Relaxed structures: VMo4Ge3

Films of VMo4Ge3 with (101) faces were cut to different thicknesses. Each has the bulk's composition, and bare surfaces. Indices refer to the conventional cell of the ordered crystal (I4/mcm). The in-plane lattice was held at the bulk's, and all atoms relaxed.

VMo4Ge3 (I4/mcm), relaxed in PBEsol:
{"group": "I4/mcm", "cell": {"a": 9.763, "c": 4.854}, "sites": [["Ge", "4a", 0, 0, 0.25], ["Ge", "8h", 0.1626, 0.3374, 0.5], ["Mo", "16k", 0.0793, 0.2309, 0], ["V", "4b", 0, 0.5, 0.25]]}

The (101) surface of VMo4Ge3 (I4/mcm), 4.3 Å film, relaxed in r2SCAN:
16
Lattice="7.357 -0.0009 0 -0.8089 7.3124 0 0 0 16.6574" pbc="T T F"
Ge 6.208 1.11 6.82
Ge 4.758 4.659 6.869
Ge 1.918 7.129 6.883
Mo 1.232 1.952 7.266
Mo -0.446 6.219 7.372
Mo 3.983 2.17 7.492
V 2.251 4.512 7.482
Mo 6.75 3.513 8.212
Mo 3.923 6.693 8.446
Mo 0.142 0.724 9.166
V 1.065 5.695 9.176
Mo 3.762 3.987 9.285
Mo 2.893 0.942 9.391
Ge 5.274 1.784 9.837
Ge 1.398 3.077 9.774
Ge 5.915 5.546 9.789

The (101) surface of VMo4Ge3 (I4/mcm), 4.3 Å film, relaxed in PBEsol:
16
Lattice="7.318 -0.0006 0 -0.8043 7.2736 0 0 0 16.6574" pbc="T T F"
Ge 6.16 1.084 6.837
Ge 4.732 4.644 6.883
Ge 1.924 7.086 6.883
Mo 1.226 1.933 7.266
Mo -0.438 6.181 7.367
Mo 3.949 2.16 7.497
V 2.23 4.485 7.492
Mo 6.711 3.488 8.197
Mo 3.906 6.664 8.46
Mo 0.154 0.719 9.16
V 1.068 5.668 9.166
Mo 3.736 3.972 9.29
Mo 2.877 0.946 9.391
Ge 5.261 1.794 9.82
Ge 1.375 3.067 9.774
Ge 5.885 5.508 9.774

The (101) surface of VMo4Ge3 (I4/mcm), 6.5 Å film, relaxed in r2SCAN:
24
Lattice="7.357 -0.0009 0 -0.8089 7.3124 0 0 0 18.8298" pbc="T T F"
Mo 1.148 2.183 6.788
Ge 6.056 1.036 6.861
Ge 4.495 4.662 6.982
V 1.952 4.588 7.26
Mo -0.581 6.099 7.285
Ge 1.711 7.245 7.382
Mo 3.701 2.247 7.572
Mo 6.713 3.535 7.977
Mo 3.909 6.689 8.686
Mo 0.443 0.693 9.118
Ge 1.664 2.993 9.167
Ge 5.361 1.836 9.415
V 1.326 5.546 9.415
Mo 3.957 4.135 9.712
Ge 6.109 5.601 9.663
Mo 2.988 0.926 10.144
Mo 6.901 3.366 10.853
Mo 5.952 0.231 11.258
Ge 2.973 6.115 11.448
Mo 2.085 3.711 11.545
V 0.305 6.063 11.57
Ge 0.909 1.287 11.848
Ge 4.49 2.438 11.969
Mo 5.36 4.999 12.042

The (101) surface of VMo4Ge3 (I4/mcm), 6.5 Å film, relaxed in PBEsol:
24
Lattice="7.318 -0.0006 0 -0.8043 7.2736 0 0 0 18.8298" pbc="T T F"
Mo 1.15 2.15 6.8
Ge 6.023 1.021 6.868
Ge 4.48 4.641 7.002
V 1.945 4.564 7.284
Mo -0.576 6.074 7.287
Ge 1.713 7.2 7.391
Mo 3.678 2.236 7.576
Mo 6.681 3.508 7.98
Mo 3.904 6.668 8.68
Mo 0.433 0.685 9.116
Ge 1.65 2.969 9.174
Ge 5.338 1.833 9.415
V 1.319 5.516 9.415
Mo 3.932 4.104 9.714
Ge 6.069 5.565 9.656
Mo 2.984 0.938 10.15
Mo 6.856 3.351 10.85
Mo 5.922 0.226 11.253
Ge 2.949 6.092 11.439
Mo 2.081 3.694 11.543
V 0.304 6.034 11.546
Ge 0.906 1.288 11.828
Ge 4.456 2.424 11.962
Mo 5.31 4.978 12.029

The (101) surface of VMo4Ge3 (I4/mcm), 8.7 Å film, relaxed in r2SCAN:
32
Lattice="7.357 -0.0009 0 -0.8089 7.3124 0 0 0 21.0022" pbc="T T F"
Ge 6.074 1.08 6.809
Mo 1.126 2.125 6.881
Ge 4.547 4.672 6.883
V 1.992 4.546 7.249
Mo -0.588 6.137 7.346
Ge 1.752 7.24 7.371
Mo 3.751 2.291 7.567
Mo 6.731 3.596 8.012
Mo 4 6.682 8.556
Mo 0.457 0.671 9.132
Ge 1.654 3.021 9.258
V 1.257 5.532 9.34
Ge 5.429 1.77 9.381
Mo 3.981 4.085 9.526
Ge 6.05 5.619 9.869
Mo 2.966 0.909 10.101
Mo 6.899 3.432 10.902
Ge 3.006 6.034 11.133
Mo 5.885 0.256 11.477
Ge 4.437 2.571 11.621
Ge 0.854 1.32 11.744
V 0.442 6.122 11.662
Mo 2.051 3.671 11.87
Mo 5.057 4.971 12.446
Mo 3.135 0.745 12.99
Mo 6.114 2.05 13.435
Ge -0.053 4.414 13.631
Mo 2.287 5.518 13.656
V -0.292 7.108 13.753
Mo 1.382 2.216 14.121
Ge 4.51 6.981 14.119
Ge 3.792 3.261 14.193

The (101) surface of VMo4Ge3 (I4/mcm), 8.7 Å film, relaxed in PBEsol:
32
Lattice="7.318 -0.0006 0 -0.8043 7.2736 0 0 0 21.0022" pbc="T T F"
Ge 6.03 1.067 6.813
Mo 1.122 2.093 6.899
Ge 4.524 4.641 6.909
V 1.98 4.519 7.284
Mo -0.594 6.115 7.356
Ge 1.748 7.187 7.385
Mo 3.72 2.266 7.575
Mo 6.697 3.571 8.022
Mo 3.985 6.651 8.564
Mo 0.446 0.657 9.135
Ge 1.64 2.991 9.271
Ge 5.4 1.767 9.382
V 1.255 5.495 9.355
Mo 3.953 4.06 9.538
Ge 6.011 5.586 9.868
Mo 2.957 0.903 10.104
Mo 6.856 3.415 10.898
Ge 2.998 6.006 11.134
Mo 5.86 0.258 11.464
Ge 4.413 2.551 11.62
V 0.436 6.097 11.648
Ge 0.855 1.328 11.731
Mo 2.05 3.661 11.867
Mo 5.024 4.941 12.438
Mo 3.116 0.748 12.98
Mo 6.093 2.052 13.427
Ge -0.057 4.405 13.618
Mo 2.285 5.478 13.646
V -0.289 7.073 13.719
Mo 1.373 2.226 14.103
Ge 4.484 6.951 14.093
Ge 3.783 3.251 14.189

The (101) surface of VMo4Ge3 (I4/mcm), 10.9 Å film, relaxed in r2SCAN:
40
Lattice="7.357 -0.0009 0 -0.8089 7.3124 0 0 0 23.1747" pbc="T T F"
Ge 6.092 1.038 6.84
Mo 1.144 2.157 6.825
Ge 4.527 4.697 6.852
V 1.97 4.549 7.209
Mo -0.584 6.113 7.333
Ge 1.729 7.254 7.368
Mo 3.742 2.305 7.556
Mo 6.701 3.58 7.97
Mo 3.941 6.666 8.606
Mo 0.481 0.666 9.195
Ge 1.632 3.021 9.198
Ge 5.435 1.727 9.349
V 1.261 5.535 9.337
Mo 3.969 4.044 9.494
Ge 6.057 5.596 9.8
Mo 2.921 0.896 10.116
Mo 6.896 3.388 10.835
Ge 2.995 6.039 11.191
Mo 5.95 0.21 11.453
Ge 4.485 2.484 11.587
V 0.443 6.186 11.587
Mo 2.064 3.69 11.722
Ge 0.826 1.394 11.984
Mo 5.12 4.979 12.34
Mo 3.079 0.754 13.058
Ge 0.049 4.389 13.375
Mo 6.093 2.142 13.681
Ge 3.629 3.345 13.826
V -0.294 6.928 13.838
Mo 2.309 5.616 13.98
Ge 4.524 7.019 13.977
Mo 1.344 2.403 14.568
Mo 5.332 4.807 15.204
Mo 4.389 1.726 15.618
Ge 2.172 0.269 15.807
Mo 0.483 5.157 15.842
V 6.814 0.211 15.965
Ge 6.68 2.768 16.322
Ge 2.871 3.922 16.335
Mo 3.718 6.439 16.35

The (101) surface of VMo4Ge3 (I4/mcm), 10.9 Å film, relaxed in PBEsol:
40
Lattice="7.318 -0.0006 0 -0.8043 7.2736 0 0 0 23.1747" pbc="T T F"
Mo 1.141 2.134 6.842
Ge 6.054 1.023 6.856
Ge 4.51 4.671 6.883
V 1.961 4.536 7.252
Mo -0.586 6.093 7.349
Ge 1.723 7.21 7.395
Mo 3.714 2.286 7.567
Mo 6.672 3.558 7.988
Mo 3.926 6.634 8.619
Mo 0.47 0.657 9.214
Ge 1.625 2.987 9.212
Ge 5.406 1.727 9.354
V 1.259 5.496 9.356
Mo 3.943 4.029 9.51
Ge 6.02 5.567 9.807
Mo 2.911 0.894 10.13
Mo 6.859 3.374 10.838
Ge 2.984 6.012 11.199
Mo 5.917 0.222 11.451
Ge 4.465 2.475 11.587
V 0.439 6.151 11.587
Mo 2.066 3.67 11.724
Ge 0.826 1.392 11.976
Mo 5.096 4.953 12.337
Mo 3.065 0.757 13.045
Ge 0.05 4.36 13.368
Mo 6.067 2.127 13.665
Ge 3.619 3.328 13.821
V -0.303 6.894 13.818
Mo 2.292 5.578 13.961
Ge 4.481 6.982 13.963
Mo 1.34 2.397 14.556
Mo 5.299 4.788 15.186
Mo 4.36 1.707 15.608
Ge 2.155 0.27 15.779
Mo 0.494 5.126 15.825
V 6.788 0.212 15.923
Ge 6.643 2.761 16.292
Ge 2.848 3.895 16.319
Mo 3.687 6.407 16.332
